Relaxed structures from a DFT study of the Cu adatom on fcc Cu(100)

They can include metastable forms and reference structures, such as a clean host or a free molecule. Learned potentials proposed many of the starting structures, and made any amorphous part.

The clean face (Cu5), relaxed in r2SCAN with the first 2 atoms held:
5
Lattice="2.5284 0 0 0 2.5284 0 0 0 22" pbc="T T F"
Cu 0 0 6.5
Cu 1.264 1.264 8.288
Cu 0 0 10.085
Cu 1.264 1.264 11.886
Cu 0 0 13.616

A slab (Cu80), relaxed in r2SCAN with the first 32 atoms held:
80
Lattice="10.1135 0 0 0 10.1135 0 0 0 22" pbc="T T F"
Cu 0 0 6.5
Cu 2.528 0 6.5
Cu 5.057 0 6.5
Cu 7.585 0 6.5
Cu 0 2.528 6.5
Cu 2.528 2.528 6.5
Cu 5.057 2.528 6.5
Cu 7.585 2.528 6.5
Cu 0 5.057 6.5
Cu 2.528 5.057 6.5
Cu 5.057 5.057 6.5
Cu 7.585 5.057 6.5
Cu 0 7.585 6.5
Cu 2.528 7.585 6.5
Cu 5.057 7.585 6.5
Cu 7.585 7.585 6.5
Cu 1.264 1.264 8.288
Cu 3.793 1.264 8.288
Cu 6.321 1.264 8.288
Cu 8.849 1.264 8.288
Cu 1.264 3.793 8.288
Cu 3.793 3.793 8.288
Cu 6.321 3.793 8.288
Cu 8.849 3.793 8.288
Cu 1.264 6.321 8.288
Cu 3.793 6.321 8.288
Cu 6.321 6.321 8.288
Cu 8.849 6.321 8.288
Cu 1.264 8.849 8.288
Cu 3.793 8.849 8.288
Cu 6.321 8.849 8.288
Cu 8.849 8.849 8.288
Cu 0 0 10.086
Cu 2.528 0 10.086
Cu 5.057 0 10.086
Cu 7.585 0 10.086
Cu 0 2.528 10.086
Cu 2.528 2.528 10.086
Cu 5.057 2.528 10.086
Cu 7.585 2.528 10.086
Cu 0 5.057 10.086
Cu 2.528 5.057 10.086
Cu 5.057 5.057 10.086
Cu 7.585 5.057 10.086
Cu 0 7.585 10.086
Cu 2.528 7.585 10.086
Cu 5.057 7.585 10.086
Cu 7.585 7.585 10.086
Cu 1.264 1.264 11.888
Cu 3.793 1.264 11.888
Cu 6.321 1.264 11.888
Cu 8.849 1.264 11.888
Cu 1.264 3.793 11.888
Cu 3.793 3.793 11.888
Cu 6.321 3.793 11.888
Cu 8.849 3.793 11.888
Cu 1.264 6.321 11.888
Cu 3.793 6.321 11.888
Cu 6.321 6.321 11.888
Cu 8.849 6.321 11.888
Cu 1.264 8.849 11.888
Cu 3.793 8.849 11.888
Cu 6.321 8.849 11.888
Cu 8.849 8.849 11.888
Cu 0 0 13.622
Cu 2.528 0 13.622
Cu 5.057 0 13.622
Cu 7.585 0 13.622
Cu 0 2.528 13.622
Cu 2.528 2.528 13.622
Cu 5.057 2.528 13.622
Cu 7.585 2.528 13.622
Cu 0 5.057 13.622
Cu 2.528 5.057 13.622
Cu 5.057 5.057 13.622
Cu 7.585 5.057 13.622
Cu 0 7.585 13.622
Cu 2.528 7.585 13.622
Cu 5.057 7.585 13.622
Cu 7.585 7.585 13.622

A slab (Cu81), relaxed in r2SCAN with the first 32 atoms held:
81
Lattice="10.1135 0 0 0 10.1135 0 0 0 22" pbc="T T F"
Cu 0 0 6.5
Cu 2.528 0 6.5
Cu 5.057 0 6.5
Cu 7.585 0 6.5
Cu 0 2.528 6.5
Cu 2.528 2.528 6.5
Cu 5.057 2.528 6.5
Cu 7.585 2.528 6.5
Cu 0 5.057 6.5
Cu 2.528 5.057 6.5
Cu 5.057 5.057 6.5
Cu 7.585 5.057 6.5
Cu 0 7.585 6.5
Cu 2.528 7.585 6.5
Cu 5.057 7.585 6.5
Cu 7.585 7.585 6.5
Cu 1.264 1.264 8.288
Cu 3.793 1.264 8.288
Cu 6.321 1.264 8.288
Cu 8.849 1.264 8.288
Cu 1.264 3.793 8.288
Cu 3.793 3.793 8.288
Cu 6.321 3.793 8.288
Cu 8.849 3.793 8.288
Cu 1.264 6.321 8.288
Cu 3.793 6.321 8.288
Cu 6.321 6.321 8.288
Cu 8.849 6.321 8.288
Cu 1.264 8.849 8.288
Cu 3.793 8.849 8.288
Cu 6.321 8.849 8.288
Cu 8.849 8.849 8.288
Cu 7.584 -0.001 10.084
Cu 2.531 2.531 10.087
Cu 5.058 2.529 10.084
Cu 7.585 2.53 10.084
Cu 10.111 2.531 10.087
Cu -0.001 5.058 10.084
Cu 2.53 5.058 10.084
Cu 5.055 5.055 10.088
Cu 7.587 5.055 10.088
Cu 2.53 7.584 10.084
Cu 5.055 7.587 10.088
Cu 7.587 7.587 10.088
Cu 10.112 7.584 10.084
Cu 2.53 10.111 10.087
Cu 5.058 10.112 10.084
Cu 10.111 10.111 10.087
Cu 1.264 1.264 11.875
Cu 3.79 1.264 11.885
Cu 6.321 1.264 11.883
Cu 8.852 1.264 11.885
Cu 1.265 3.79 11.885
Cu 3.787 3.787 11.894
Cu 6.321 3.794 11.886
Cu 8.855 3.787 11.894
Cu 1.264 6.321 11.883
Cu 3.795 6.321 11.886
Cu 6.321 6.321 11.889
Cu 8.848 6.321 11.886
Cu 6.321 8.848 11.886
Cu 1.264 8.852 11.885
Cu 3.787 8.855 11.894
Cu 8.855 8.855 11.894
Cu 5.062 0.001 13.621
Cu 7.578 0 13.621
Cu 5.065 2.528 13.621
Cu 7.579 2.527 13.621
Cu 0 5.064 13.621
Cu 2.528 5.063 13.621
Cu 5.056 5.056 13.623
Cu 7.586 5.056 13.623
Cu 0.001 7.579 13.621
Cu 2.528 7.578 13.621
Cu 5.056 7.586 13.623
Cu 7.586 7.585 13.623
Cu 2.55 2.548 13.656
Cu 10.094 2.55 13.657
Cu 2.548 10.092 13.656
Cu 10.092 10.094 13.657
Cu 1.265 1.264 15.204

The clean face (Cu7), relaxed in r2SCAN with the first 4 atoms held:
7
Lattice="2.5284 0 0 0 2.5284 0 0 0 26" pbc="T T F"
Cu 0 0 6.5
Cu 1.264 1.264 8.288
Cu 0 0 10.076
Cu 1.264 1.264 11.864
Cu 0 0 13.658
Cu 1.264 1.264 15.457
Cu 0 0 17.189

A slab (Cu175), relaxed in r2SCAN with the first 100 atoms held:
175
Lattice="12.6418 0 0 0 12.6418 0 0 0 26" pbc="T T F"
Cu 0 0 6.5
Cu 2.528 0 6.5
Cu 5.057 0 6.5
Cu 7.585 0 6.5
Cu 10.114 0 6.5
Cu 0 2.528 6.5
Cu 2.528 2.528 6.5
Cu 5.057 2.528 6.5
Cu 7.585 2.528 6.5
Cu 10.114 2.528 6.5
Cu 0 5.057 6.5
Cu 2.528 5.057 6.5
Cu 5.057 5.057 6.5
Cu 7.585 5.057 6.5
Cu 10.114 5.057 6.5
Cu 0 7.585 6.5
Cu 2.528 7.585 6.5
Cu 5.057 7.585 6.5
Cu 7.585 7.585 6.5
Cu 10.114 7.585 6.5
Cu 0 10.114 6.5
Cu 2.528 10.114 6.5
Cu 5.057 10.114 6.5
Cu 7.585 10.114 6.5
Cu 10.114 10.114 6.5
Cu 1.264 1.264 8.288
Cu 3.793 1.264 8.288
Cu 6.321 1.264 8.288
Cu 8.849 1.264 8.288
Cu 11.378 1.264 8.288
Cu 1.264 3.793 8.288
Cu 3.793 3.793 8.288
Cu 6.321 3.793 8.288
Cu 8.849 3.793 8.288
Cu 11.378 3.793 8.288
Cu 1.264 6.321 8.288
Cu 3.793 6.321 8.288
Cu 6.321 6.321 8.288
Cu 8.849 6.321 8.288
Cu 11.378 6.321 8.288
Cu 1.264 8.849 8.288
Cu 3.793 8.849 8.288
Cu 6.321 8.849 8.288
Cu 8.849 8.849 8.288
Cu 11.378 8.849 8.288
Cu 1.264 11.378 8.288
Cu 3.793 11.378 8.288
Cu 6.321 11.378 8.288
Cu 8.849 11.378 8.288
Cu 11.378 11.378 8.288
Cu 0 0 10.076
Cu 2.528 0 10.076
Cu 5.057 0 10.076
Cu 7.585 0 10.076
Cu 10.114 0 10.076
Cu 0 2.528 10.076
Cu 2.528 2.528 10.076
Cu 5.057 2.528 10.076
Cu 7.585 2.528 10.076
Cu 10.114 2.528 10.076
Cu 0 5.057 10.076
Cu 2.528 5.057 10.076
Cu 5.057 5.057 10.076
Cu 7.585 5.057 10.076
Cu 10.114 5.057 10.076
Cu 0 7.585 10.076
Cu 2.528 7.585 10.076
Cu 5.057 7.585 10.076
Cu 7.585 7.585 10.076
Cu 10.114 7.585 10.076
Cu 0 10.114 10.076
Cu 2.528 10.114 10.076
Cu 5.057 10.114 10.076
Cu 7.585 10.114 10.076
Cu 10.114 10.114 10.076
Cu 1.264 1.264 11.864
Cu 3.793 1.264 11.864
Cu 6.321 1.264 11.864
Cu 8.849 1.264 11.864
Cu 11.378 1.264 11.864
Cu 1.264 3.793 11.864
Cu 3.793 3.793 11.864
Cu 6.321 3.793 11.864
Cu 8.849 3.793 11.864
Cu 11.378 3.793 11.864
Cu 1.264 6.321 11.864
Cu 3.793 6.321 11.864
Cu 6.321 6.321 11.864
Cu 8.849 6.321 11.864
Cu 11.378 6.321 11.864
Cu 1.264 8.849 11.864
Cu 3.793 8.849 11.864
Cu 6.321 8.849 11.864
Cu 8.849 8.849 11.864
Cu 11.378 8.849 11.864
Cu 1.264 11.378 11.864
Cu 3.793 11.378 11.864
Cu 6.321 11.378 11.864
Cu 8.849 11.378 11.864
Cu 11.378 11.378 11.864
Cu 0 0 13.661
Cu 2.528 0 13.661
Cu 5.057 0 13.661
Cu 7.585 0 13.661
Cu 10.114 0 13.661
Cu 0 2.528 13.661
Cu 2.528 2.528 13.661
Cu 5.057 2.528 13.661
Cu 7.585 2.528 13.661
Cu 10.114 2.528 13.661
Cu 0 5.057 13.661
Cu 2.528 5.057 13.661
Cu 5.057 5.057 13.661
Cu 7.585 5.057 13.661
Cu 10.114 5.057 13.661
Cu 0 7.585 13.661
Cu 2.528 7.585 13.661
Cu 5.057 7.585 13.661
Cu 7.585 7.585 13.661
Cu 10.114 7.585 13.661
Cu 0 10.114 13.661
Cu 2.528 10.114 13.661
Cu 5.057 10.114 13.661
Cu 7.585 10.114 13.661
Cu 10.114 10.114 13.661
Cu 1.264 1.264 15.462
Cu 3.793 1.264 15.462
Cu 6.321 1.264 15.462
Cu 8.849 1.264 15.462
Cu 11.378 1.264 15.462
Cu 1.264 3.793 15.462
Cu 3.793 3.793 15.462
Cu 6.321 3.793 15.462
Cu 8.849 3.793 15.462
Cu 11.378 3.793 15.462
Cu 1.264 6.321 15.462
Cu 3.793 6.321 15.462
Cu 6.321 6.321 15.462
Cu 8.849 6.321 15.462
Cu 11.378 6.321 15.462
Cu 1.264 8.849 15.462
Cu 3.793 8.849 15.462
Cu 6.321 8.849 15.462
Cu 8.849 8.849 15.462
Cu 11.378 8.849 15.462
Cu 1.264 11.378 15.462
Cu 3.793 11.378 15.462
Cu 6.321 11.378 15.462
Cu 8.849 11.378 15.462
Cu 11.378 11.378 15.462
Cu 0 0 17.193
Cu 2.528 0 17.193
Cu 5.057 0 17.193
Cu 7.585 0 17.193
Cu 10.114 0 17.193
Cu 0 2.528 17.193
Cu 2.528 2.528 17.193
Cu 5.057 2.528 17.193
Cu 7.585 2.528 17.193
Cu 10.114 2.528 17.193
Cu 0 5.057 17.193
Cu 2.528 5.057 17.193
Cu 5.057 5.057 17.193
Cu 7.585 5.057 17.193
Cu 10.114 5.057 17.193
Cu 0 7.585 17.193
Cu 2.528 7.585 17.193
Cu 5.057 7.585 17.193
Cu 7.585 7.585 17.193
Cu 10.114 7.585 17.193
Cu 0 10.114 17.193
Cu 2.528 10.114 17.193
Cu 5.057 10.114 17.193
Cu 7.585 10.114 17.193
Cu 10.114 10.114 17.193

A slab (Cu176), relaxed in r2SCAN with the first 100 atoms held:
176
Lattice="12.6418 0 0 0 12.6418 0 0 0 26" pbc="T T F"
Cu 0 0 6.5
Cu 2.528 0 6.5
Cu 5.057 0 6.5
Cu 7.585 0 6.5
Cu 10.114 0 6.5
Cu 0 2.528 6.5
Cu 2.528 2.528 6.5
Cu 5.057 2.528 6.5
Cu 7.585 2.528 6.5
Cu 10.114 2.528 6.5
Cu 0 5.057 6.5
Cu 2.528 5.057 6.5
Cu 5.057 5.057 6.5
Cu 7.585 5.057 6.5
Cu 10.114 5.057 6.5
Cu 0 7.585 6.5
Cu 2.528 7.585 6.5
Cu 5.057 7.585 6.5
Cu 7.585 7.585 6.5
Cu 10.114 7.585 6.5
Cu 0 10.114 6.5
Cu 2.528 10.114 6.5
Cu 5.057 10.114 6.5
Cu 7.585 10.114 6.5
Cu 10.114 10.114 6.5
Cu 1.264 1.264 8.288
Cu 3.793 1.264 8.288
Cu 6.321 1.264 8.288
Cu 8.849 1.264 8.288
Cu 11.378 1.264 8.288
Cu 1.264 3.793 8.288
Cu 3.793 3.793 8.288
Cu 6.321 3.793 8.288
Cu 8.849 3.793 8.288
Cu 11.378 3.793 8.288
Cu 1.264 6.321 8.288
Cu 3.793 6.321 8.288
Cu 6.321 6.321 8.288
Cu 8.849 6.321 8.288
Cu 11.378 6.321 8.288
Cu 1.264 8.849 8.288
Cu 3.793 8.849 8.288
Cu 6.321 8.849 8.288
Cu 8.849 8.849 8.288
Cu 11.378 8.849 8.288
Cu 1.264 11.378 8.288
Cu 3.793 11.378 8.288
Cu 6.321 11.378 8.288
Cu 8.849 11.378 8.288
Cu 11.378 11.378 8.288
Cu 0 0 10.076
Cu 2.528 0 10.076
Cu 5.057 0 10.076
Cu 7.585 0 10.076
Cu 10.114 0 10.076
Cu 0 2.528 10.076
Cu 2.528 2.528 10.076
Cu 5.057 2.528 10.076
Cu 7.585 2.528 10.076
Cu 10.114 2.528 10.076
Cu 0 5.057 10.076
Cu 2.528 5.057 10.076
Cu 5.057 5.057 10.076
Cu 7.585 5.057 10.076
Cu 10.114 5.057 10.076
Cu 0 7.585 10.076
Cu 2.528 7.585 10.076
Cu 5.057 7.585 10.076
Cu 7.585 7.585 10.076
Cu 10.114 7.585 10.076
Cu 0 10.114 10.076
Cu 2.528 10.114 10.076
Cu 5.057 10.114 10.076
Cu 7.585 10.114 10.076
Cu 10.114 10.114 10.076
Cu 1.264 1.264 11.864
Cu 3.793 1.264 11.864
Cu 6.321 1.264 11.864
Cu 8.849 1.264 11.864
Cu 11.378 1.264 11.864
Cu 1.264 3.793 11.864
Cu 3.793 3.793 11.864
Cu 6.321 3.793 11.864
Cu 8.849 3.793 11.864
Cu 11.378 3.793 11.864
Cu 1.264 6.321 11.864
Cu 3.793 6.321 11.864
Cu 6.321 6.321 11.864
Cu 8.849 6.321 11.864
Cu 11.378 6.321 11.864
Cu 1.264 8.849 11.864
Cu 3.793 8.849 11.864
Cu 6.321 8.849 11.864
Cu 8.849 8.849 11.864
Cu 11.378 8.849 11.864
Cu 1.264 11.378 11.864
Cu 3.793 11.378 11.864
Cu 6.321 11.378 11.864
Cu 8.849 11.378 11.864
Cu 11.378 11.378 11.864
Cu 2.53 -0.001 13.663
Cu 5.059 0 13.658
Cu 7.585 0 13.66
Cu 10.111 -0.001 13.657
Cu 2.53 2.53 13.663
Cu 5.058 2.529 13.658
Cu 7.585 2.528 13.66
Cu 10.111 2.53 13.658
Cu 12.64 2.53 13.663
Cu -0.001 5.058 13.658
Cu 2.529 5.059 13.657
Cu 5.056 5.056 13.661
Cu 7.586 5.057 13.66
Cu 10.114 5.056 13.661
Cu 0 7.585 13.66
Cu 2.529 7.585 13.66
Cu 5.057 7.586 13.66
Cu 7.585 7.585 13.661
Cu 10.113 7.585 13.66
Cu -0.001 10.112 13.658
Cu 2.529 10.112 13.658
Cu 5.056 10.115 13.661
Cu 7.585 10.113 13.66
Cu 10.115 10.114 13.661
Cu 12.64 12.64 13.663
Cu 1.264 1.264 15.451
Cu 3.792 1.264 15.458
Cu 6.321 1.264 15.458
Cu 8.849 1.264 15.458
Cu 11.377 1.264 15.457
Cu 1.264 3.792 15.457
Cu 3.789 3.79 15.463
Cu 6.321 3.794 15.459
Cu 8.849 3.794 15.459
Cu 11.38 3.789 15.463
Cu 1.264 6.321 15.458
Cu 3.793 6.321 15.459
Cu 6.321 6.321 15.461
Cu 8.85 6.321 15.462
Cu 11.376 6.321 15.459
Cu 1.265 8.849 15.458
Cu 3.794 8.85 15.459
Cu 8.85 8.85 15.462
Cu 11.377 8.849 15.459
Cu 6.321 8.85 15.461
Cu 1.264 11.378 15.457
Cu 3.789 11.382 15.463
Cu 6.321 11.377 15.459
Cu 8.849 11.377 15.459
Cu 11.38 11.381 15.463
Cu 5.065 0 17.192
Cu 7.584 0.001 17.191
Cu 10.104 0.001 17.192
Cu 5.066 2.528 17.192
Cu 7.585 2.527 17.191
Cu 10.104 2.529 17.192
Cu 2.551 2.552 17.22
Cu 12.616 2.551 17.218
Cu 0 5.065 17.191
Cu 2.528 5.066 17.192
Cu 5.055 5.056 17.192
Cu 7.585 5.056 17.192
Cu 10.114 5.056 17.192
Cu 0.001 7.585 17.191
Cu 2.527 7.586 17.191
Cu 5.056 7.585 17.192
Cu 7.585 7.586 17.191
Cu 10.115 7.586 17.192
Cu 0.001 10.104 17.192
Cu 2.529 10.105 17.192
Cu 5.056 10.115 17.192
Cu 7.585 10.115 17.192
Cu 10.115 10.115 17.192
Cu 2.55 12.618 17.219
Cu 12.616 12.616 17.219
Cu 1.261 1.262 18.758
